Relaxed structures from a DFT study of RhF2 adsorbed on Rh(111)

They can include metastable forms and reference structures, such as a clean host or a free molecule. Learned potentials proposed many of the starting structures, and made any amorphous part.

A slab (F2Rh65), relaxed in rev-vdW-DF2 with the first 32 atoms held:
67
Lattice="10.7803 0 0 -5.3901 9.336 0 0 0 22.5" pbc="T T F"
Rh 0 1.556 6
Rh 2.695 1.556 6
Rh 5.39 1.556 6
Rh 8.085 1.556 6
Rh -1.347 3.89 6
Rh 1.347 3.89 6
Rh 4.043 3.89 6
Rh 6.738 3.89 6
Rh -2.695 6.224 6
Rh 0 6.224 6
Rh 2.695 6.224 6
Rh 5.39 6.224 6
Rh -4.043 8.558 6
Rh -1.348 8.558 6
Rh 1.348 8.558 6
Rh 4.043 8.558 6
Rh 1.347 0.778 8.2
Rh 4.043 0.778 8.2
Rh 6.738 0.778 8.2
Rh 9.433 0.778 8.2
Rh 0 3.112 8.2
Rh 2.695 3.112 8.2
Rh 5.39 3.112 8.2
Rh 8.085 3.112 8.2
Rh -1.347 5.446 8.2
Rh 1.347 5.446 8.2
Rh 4.043 5.446 8.2
Rh 6.738 5.446 8.2
Rh -2.695 7.78 8.2
Rh 0 7.78 8.2
Rh 2.695 7.78 8.2
Rh 5.39 7.78 8.2
Rh 2.692 0.003 10.363
Rh 5.394 0.005 10.384
Rh 8.082 0.002 10.366
Rh 1.339 2.335 10.355
Rh 4.055 2.327 10.383
Rh 6.736 2.328 10.384
Rh 9.421 2.329 10.373
Rh -0.008 4.673 10.361
Rh 2.689 4.675 10.355
Rh 5.386 4.669 10.363
Rh 8.079 4.67 10.361
Rh -1.352 7.007 10.361
Rh 1.346 7.015 10.373
Rh 4.038 7.017 10.382
Rh 6.732 7.005 10.362
Rh 5.374 9.332 10.383
Rh 0.005 1.572 12.522
Rh 2.665 1.566 12.525
Rh -1.355 3.895 12.528
Rh 1.336 3.897 12.524
Rh 4.019 3.911 12.525
Rh 6.729 3.919 12.528
Rh -2.699 6.226 12.529
Rh -0.008 6.228 12.528
Rh 2.684 6.212 12.523
Rh 5.391 6.215 12.527
Rh -4.035 8.561 12.527
Rh -1.377 8.551 12.528
Rh 5.341 1.584 12.575
Rh 8.091 1.6 12.569
Rh 1.312 8.53 12.569
Rh 4.066 8.544 12.581
Rh 7.385 0.403 14.628
F 5.658 1.402 14.687
F 3.726 8.741 14.68

A slab (F2Rh65), relaxed in rev-vdW-DF2 with the first 32 atoms held:
67
Lattice="10.7803 0 0 -5.3901 9.336 0 0 0 22.5" pbc="T T F"
Rh 0 1.556 6
Rh 2.695 1.556 6
Rh 5.39 1.556 6
Rh 8.085 1.556 6
Rh -1.347 3.89 6
Rh 1.347 3.89 6
Rh 4.043 3.89 6
Rh 6.738 3.89 6
Rh -2.695 6.224 6
Rh 0 6.224 6
Rh 2.695 6.224 6
Rh 5.39 6.224 6
Rh -4.043 8.558 6
Rh -1.348 8.558 6
Rh 1.348 8.558 6
Rh 4.043 8.558 6
Rh 1.347 0.778 8.2
Rh 4.043 0.778 8.2
Rh 6.738 0.778 8.2
Rh 9.433 0.778 8.2
Rh 0 3.112 8.2
Rh 2.695 3.112 8.2
Rh 5.39 3.112 8.2
Rh 8.085 3.112 8.2
Rh -1.347 5.446 8.2
Rh 1.347 5.446 8.2
Rh 4.043 5.446 8.2
Rh 6.738 5.446 8.2
Rh -2.695 7.78 8.2
Rh 0 7.78 8.2
Rh 2.695 7.78 8.2
Rh 5.39 7.78 8.2
Rh 2.688 0.001 10.361
Rh 5.388 0 10.361
Rh 8.086 0.009 10.387
Rh 10.77 0.009 10.382
Rh 1.333 2.334 10.371
Rh 4.037 2.334 10.362
Rh 6.742 2.334 10.37
Rh 9.425 2.34 10.368
Rh -2.689 4.664 10.384
Rh -0.016 4.664 10.385
Rh 2.686 4.668 10.356
Rh 5.389 4.667 10.356
Rh -1.353 7.003 10.362
Rh 1.341 7.007 10.361
Rh 4.037 7.022 10.384
Rh 6.732 7.006 10.364
Rh 2.692 1.559 12.528
Rh 5.378 1.558 12.527
Rh 1.36 3.894 12.524
Rh 4.033 3.891 12.524
Rh 6.707 3.897 12.526
Rh -2.707 6.24 12.527
Rh -0.001 6.236 12.528
Rh 2.684 6.209 12.523
Rh 5.387 6.208 12.524
Rh -4.027 8.546 12.53
Rh 1.315 8.549 12.53
Rh -1.354 8.563 12.529
Rh 0.04 1.546 12.57
Rh 8.029 1.553 12.571
Rh -1.354 3.924 12.58
Rh 4.039 8.519 12.577
Rh 9.418 1.56 14.621
F -1.366 3.557 14.69
F 4.031 8.903 14.693
